Relaxed crystal structures

Zr2Ge (Pnma), relaxed in r2SCAN:
{"group": "Pnma", "cell": {"a": 7.226, "b": 3.862, "c": 8.785}, "sites": [["Zr", "4c", 0.0428, 0.25, 0.6643], ["Zr", "4c", 0.1342, 0.25, 0.0622], ["Ge", "4c", 0.7444, 0.25, 0.1386]]}
